Relaxed structures: P63/mmc C(0001) on C2/m Zn2V2O7(110)

10 cells of C(0001) on 2 of Zn2V2O7(110), with [11-20] along [001]; the film is strained by +1.9% and −1.8% in the plane and +0.2% along its normal. The learned potential PET-MAD placed the film on the substrate, for up to three pairs of terminations. DFT then relaxed up to 6 Å on each side of the interface, with the rest of the substrate held and the rest of the film rigid, and the same atoms of each slab alone.

The interface (C80O56V16Zn16), relaxed in r2SCAN+rVV10:
168
Lattice="4.9676 0 0 -1.561 10.5259 0 0 0 46.08" pbc="T T F"
O 4.571 2.389 6.626
O 3.79 7.652 6.626
O 2.703 0.078 6.758
O 1.923 5.341 6.758
Zn 0.999 3.667 7.266
Zn 0.218 8.93 7.266
V 3.469 1.421 7.48
V 2.689 6.684 7.48
O 2.31 2.457 8.234
O 1.53 7.72 8.234
O 4.417 0.749 8.796
O 3.636 6.012 8.796
O 0.381 3.949 9.12
O -0.4 9.212 9.12
V -0.548 5.051 10.006
V -1.329 10.313 10.006
Zn 1.823 2.77 10.262
Zn 1.043 8.033 10.262
O 1.154 0.965 10.808
O 3.063 4.314 10.839
O 0.373 6.228 10.808
O 2.282 9.577 10.839
O 0.576 3.763 11.667
O -0.205 9.025 11.667
O 3.314 1.865 11.806
O 2.533 7.128 11.806
Zn 2.626 0.043 12.213
Zn 1.846 5.306 12.213
V 4.232 3.072 12.573
V 3.452 8.335 12.573
O 3.314 4.16 13.502
O 2.533 9.423 13.502
O 0.142 2.174 13.788
O -0.638 7.437 13.788
O 1.938 0.188 14.075
O 1.158 5.451 14.075
V 1.02 1.276 15.003
V 0.239 6.539 15.003
Zn 2.626 4.305 15.363
Zn 1.846 9.568 15.363
O 1.938 2.483 15.771
O 1.158 7.746 15.771
O 4.662 0.594 15.927
O 3.882 5.856 15.927
O 2.151 0.036 16.681
O 1.37 5.299 16.681
O 4.094 3.41 16.837
O 3.314 8.672 16.837
Zn 3.407 1.587 17.244
Zn 2.626 6.85 17.244
V 0.045 4.617 17.604
V -0.735 9.88 17.604
O 4.875 0.442 18.533
O 4.094 5.705 18.533
O 0.923 3.719 18.82
O 0.142 8.982 18.82
O 2.719 1.733 19.106
O 1.939 6.996 19.106
V 1.8 2.821 20.035
V 1.02 8.084 20.035
Zn 4.187 0.587 20.395
Zn 3.407 5.85 20.395
O 2.708 4.009 20.827
O 1.927 9.272 20.826
O 0.51 2.105 20.961
O -0.271 7.368 20.961
O 2.987 1.555 21.788
O -0.091 4.91 21.805
O 2.206 6.816 21.788
O -0.868 10.175 21.807
Zn 4.215 3.109 22.355
Zn 3.434 8.373 22.351
V 1.609 0.839 22.601
V 0.828 6.099 22.6
O 0.691 1.94 23.515
O -0.09 7.201 23.512
O 1.605 5.124 23.823
O 0.829 10.391 23.824
O 3.703 3.428 24.379
O 2.926 8.69 24.373
V 2.542 4.458 25.135
V 1.766 9.719 25.131
Zn 0.045 2.214 25.354
Zn -0.733 7.476 25.351
O 4.089 0.537 25.869
O 3.303 5.805 25.869
O 1.442 3.496 26.005
O 0.666 8.753 25.998
C 0.307 0.342 29.012
C 2.79 0.342 29.015
C 1.534 1.038 29.006
C 4.018 1.036 29.015
C 1.488 2.447 29.005
C 3.971 2.446 29.004
C 0.232 3.142 28.999
C 2.715 3.143 29.001
C 0.18 4.551 28.99
C 2.664 4.553 28.994
C 1.408 5.247 28.987
C 3.893 5.247 28.99
C 1.358 6.656 28.989
C 3.841 6.657 28.988
C 0.102 7.353 28.994
C 2.585 7.353 28.991
C 0.053 8.763 29.012
C 2.537 8.763 29
C -1.202 9.459 29.01
C 1.281 9.459 29.012
C 0.226 0.352 32.384
C 2.71 0.352 32.384
C 0.176 1.762 32.382
C 2.661 1.761 32.385
C 1.405 2.456 32.383
C 3.888 2.457 32.381
C 1.357 3.866 32.38
C 3.839 3.865 32.38
C 0.099 4.561 32.379
C 2.584 4.562 32.379
C 0.05 5.971 32.378
C 2.535 5.971 32.379
C 1.279 6.667 32.38
C 3.762 6.668 32.379
C 1.228 8.076 32.382
C 3.711 8.077 32.381
C -0.028 8.771 32.381
C 2.455 8.772 32.384
C -0.079 10.181 32.383
C 2.405 10.181 32.384
C 0.381 0.371 35.727
C 2.865 0.371 35.727
C 1.607 1.069 35.727
C 4.09 1.069 35.727
C 1.559 2.476 35.727
C 4.043 2.476 35.727
C 0.301 3.174 35.727
C 2.785 3.174 35.727
C 0.254 4.581 35.727
C 2.737 4.581 35.727
C 1.479 5.279 35.727
C 3.963 5.279 35.727
C 1.432 6.686 35.727
C 3.915 6.686 35.727
C 0.173 7.384 35.727
C 2.657 7.384 35.727
C 0.126 8.791 35.727
C 2.61 8.791 35.727
C -1.132 9.489 35.727
C 1.351 9.489 35.727
C 0.328 0.397 39.242
C 2.812 0.397 39.242
C 0.281 1.804 39.243
C 2.765 1.804 39.243
C 1.506 2.502 39.242
C 3.99 2.502 39.242
C 1.459 3.909 39.243
C 3.943 3.909 39.243
C 0.201 4.607 39.242
C 2.684 4.607 39.242
C 0.153 6.014 39.243
C 2.637 6.014 39.243
C 1.379 6.712 39.242
C 3.863 6.712 39.242
C -1.152 8.119 39.243
C 1.331 8.119 39.243
C 0.073 8.817 39.242
C 2.557 8.817 39.242
C 0.026 10.224 39.243
C 2.509 10.224 39.243

The strained slab of P63/mmc C(0001) alone (C80), relaxed in r2SCAN+rVV10:
80
Lattice="4.9676 0 0 -1.561 10.5259 0 0 0 24" pbc="T T F"
C 0.292 0.311 7.063
C 2.778 0.313 7.061
C 1.52 1.004 7.063
C 4.006 1.011 7.061
C 1.47 2.413 7.062
C 3.956 2.42 7.062
C 0.217 3.114 7.062
C 2.698 3.11 7.063
C 0.167 4.523 7.061
C 2.649 4.52 7.062
C 1.395 5.219 7.062
C 3.877 5.215 7.062
C 1.345 6.63 7.062
C 3.826 6.625 7.062
C 0.087 7.32 7.063
C 2.573 7.325 7.061
C 0.039 8.73 7.062
C 2.522 8.735 7.061
C -1.215 9.427 7.063
C 1.265 9.428 7.062
C 0.134 0.268 10.388
C 2.618 0.272 10.39
C 0.085 1.677 10.389
C 2.569 1.681 10.387
C 1.312 2.375 10.388
C 3.797 2.374 10.388
C 1.262 3.785 10.387
C 3.744 3.784 10.39
C 0.004 4.478 10.389
C 2.488 4.48 10.388
C -0.046 5.888 10.387
C 2.436 5.89 10.389
C 1.18 6.586 10.388
C 3.665 6.583 10.388
C 1.132 7.995 10.389
C 3.616 7.992 10.387
C -0.125 8.69 10.389
C 2.361 8.69 10.389
C -0.17 10.1 10.389
C 2.312 10.101 10.386
C 0.287 0.291 13.738
C 2.771 0.291 13.738
C 1.513 0.989 13.738
C 3.997 0.989 13.738
C 1.465 2.396 13.738
C 3.949 2.396 13.738
C 0.207 3.094 13.738
C 2.691 3.094 13.738
C 0.16 4.501 13.738
C 2.644 4.501 13.738
C 1.385 5.199 13.738
C 3.869 5.199 13.738
C 1.338 6.606 13.738
C 3.821 6.606 13.738
C 0.079 7.304 13.738
C 2.563 7.304 13.738
C 0.032 8.711 13.738
C 2.516 8.711 13.738
C -1.226 9.41 13.738
C 1.258 9.41 13.738
C 0.234 0.317 17.253
C 2.718 0.317 17.253
C 0.187 1.724 17.253
C 2.671 1.724 17.253
C 1.413 2.422 17.253
C 3.896 2.422 17.253
C 1.365 3.829 17.253
C 3.849 3.829 17.253
C 0.107 4.527 17.253
C 2.591 4.527 17.253
C 0.059 5.934 17.253
C 2.543 5.934 17.253
C 1.285 6.632 17.253
C 3.769 6.632 17.253
C 1.237 8.039 17.253
C 3.721 8.039 17.253
C -0.021 8.737 17.253
C 2.463 8.737 17.253
C -0.068 10.144 17.253
C 2.416 10.144 17.253
